Relaxed structures: AlOCl on PtSTe

In the stack, the two sheets are strained by up to about 3% to share a cell.

The stack (Al26Cl26O26Pt12S12Te12), relaxed in r2SCAN+rVV10:
114
Lattice="11.2699 0 0 0.011 13.0309 0 0 0 25.3676" pbc="T T F"
S 0.002 2.171 7.001
S 3.759 2.171 7.001
S 7.515 2.171 7.001
S 1.883 5.43 7.001
S 5.64 5.43 7.001
S 9.396 5.429 7.001
S 0.007 8.687 7.001
S 3.764 8.687 7.001
S 7.521 8.687 7.001
S 1.888 11.945 7.001
S 5.645 11.945 7.001
S 9.401 11.945 7.001
Pt 0 0 8.209
Pt 3.757 0 8.209
Pt 7.514 0 8.209
Pt 1.881 3.258 8.208
Pt 5.638 3.258 8.208
Pt 9.395 3.258 8.209
Pt 0.006 6.515 8.209
Pt 3.762 6.515 8.209
Pt 7.519 6.515 8.209
Pt 1.887 9.773 8.209
Pt 5.644 9.773 8.209
Pt 9.4 9.773 8.21
Te 1.878 1.086 9.649
Te 3.761 4.344 9.649
Te 5.635 1.088 9.651
Te 9.391 1.086 9.652
Te 0.004 4.342 9.65
Te 7.517 4.345 9.652
Te 1.886 7.601 9.652
Te 5.642 7.602 9.653
Te 9.398 7.601 9.654
Te 3.765 10.86 9.652
Te 7.522 10.86 9.654
Te 11.278 10.859 9.653
Cl 5.945 0.168 13.377
Cl 2.479 1.173 13.379
Cl 10.282 2.176 13.375
Cl 6.814 3.176 13.375
Cl 3.347 4.179 13.379
Cl 11.15 5.184 13.377
Cl 7.683 6.185 13.374
Cl 4.216 7.186 13.375
Cl 0.75 8.19 13.376
Cl 8.553 9.192 13.375
Cl 5.088 10.193 13.375
Cl 1.62 11.197 13.375
Cl 9.423 12.199 13.374
Al 9.847 0.671 15.052
Al 6.379 1.674 15.052
Al 2.913 2.676 15.053
Al 10.716 3.679 15.052
Al 7.249 4.681 15.052
Al 3.782 5.683 15.052
Al 0.315 6.686 15.052
Al 8.119 7.688 15.051
Al 4.652 8.69 15.052
Al 1.184 9.692 15.052
Al 8.988 10.695 15.052
Al 5.522 11.698 15.052
Al 2.055 12.699 15.052
O 0.31 0.17 15.485
O 8.113 1.172 15.485
O 4.647 2.175 15.485
O 1.179 3.177 15.485
O 8.983 4.179 15.485
O 5.516 5.182 15.485
O 2.049 6.184 15.485
O 9.852 7.187 15.485
O 6.385 8.189 15.485
O 2.918 9.191 15.484
O 10.721 10.194 15.485
O 7.255 11.196 15.485
O 3.788 12.199 15.485
O 5.945 0.17 16.258
O 2.478 1.172 16.258
O 10.281 2.175 16.258
O 6.815 3.177 16.258
O 3.348 4.18 16.258
O 11.151 5.182 16.258
O 7.684 6.184 16.257
O 4.217 7.187 16.258
O 0.75 8.189 16.258
O 8.553 9.191 16.258
O 5.086 10.194 16.258
O 1.62 11.196 16.258
O 9.423 12.199 16.258
Al 4.212 0.671 16.699
Al 0.745 1.674 16.699
Al 8.548 2.676 16.699
Al 5.081 3.678 16.699
Al 1.614 4.681 16.698
Al 9.418 5.683 16.698
Al 5.951 6.685 16.698
Al 2.484 7.688 16.699
Al 10.287 8.69 16.699
Al 6.82 9.693 16.698
Al 3.353 10.695 16.699
Al 11.156 11.697 16.699
Al 7.689 12.699 16.698
Cl 0.31 0.17 18.367
Cl 8.113 1.172 18.367
Cl 4.646 2.175 18.367
Cl 1.18 3.177 18.367
Cl 8.982 4.18 18.367
Cl 5.516 5.182 18.367
Cl 2.049 6.184 18.367
Cl 9.852 7.186 18.367
Cl 6.385 8.189 18.367
Cl 2.918 9.192 18.367
Cl 10.722 10.194 18.367
Cl 7.255 11.196 18.367
Cl 3.788 12.199 18.367
